Relaxed crystal structures

LiMnTe2 (Pc), relaxed in r2SCAN:
{"group": "Pc", "cell": {"a": 7.655, "b": 4.251, "c": 6.799, "beta": 90.99}, "sites": [["Li", "2a", 0, 0.2057, 0], ["Mn", "2a", 0.4321, 0.2382, 0.337], ["Te", "2a", 0.2597, 0.2558, 0.6796], ["Te", "2a", 0.7743, 0.2947, 0.3407]]}

ScMnBi2 (Pmma), relaxed in r2SCAN:
{"group": "Pmma", "cell": {"a": 6.886, "b": 4.223, "c": 7.222}, "sites": [["Mn", "2a", 0, 0, 0], ["Sc", "2d", 0, 0.5, 0.5], ["Bi", "2e", 0.25, 0, 0.3282], ["Bi", "2f", 0.25, 0.5, 0.8443]]}

ScMnBi2 (P-6m2), relaxed in r2SCAN:
{"group": "P-6m2", "cell": {"a": 4.288, "c": 13.013}, "sites": [["Mn", "2g", 0, 0, 0.1187], ["Sc", "2g", 0, 0, 0.3662], ["Bi", "1c", "1/3", "2/3", 0], ["Bi", "2i", "2/3", "1/3", 0.2307], ["Bi", "1d", "1/3", "2/3", 0.5]]}

ScMnBi2 (Pnnm), relaxed in r2SCAN:
{"group": "Pnnm", "cell": {"a": 6.68, "b": 7.432, "c": 4.256}, "sites": [["Mn", "2a", 0, 0, 0], ["Sc", "2d", 0, 0.5, 0.5], ["Bi", "4g", 0.2641, 0.3369, 0]]}

LiMnTe2 (Pnnm), relaxed in r2SCAN:
{"group": "Pnnm", "cell": {"a": 6.564, "b": 7.301, "c": 4.038}, "sites": [["Mn", "2a", 0, 0, 0], ["Li", "2d", 0, 0.5, 0.5], ["Te", "4g", 0.2844, 0.3375, 0]]}
